Relaxed structures from a DFT study of V5P3 (P63/mcm)

They can include metastable forms and reference structures, such as a clean host or a free molecule. Learned potentials proposed many of the starting structures, and made any amorphous part.

A crystal (V5P3), relaxed in rev-vdW-DF2:
{"group": "P6_3/mcm", "cell": {"a": 6.923, "c": 4.785}, "sites": [["P", "6g", 0, 0.3867, 0.75], ["V", "4d", "1/3", "2/3", 0], ["V", "6g", 0, 0.253, 0.25]]}
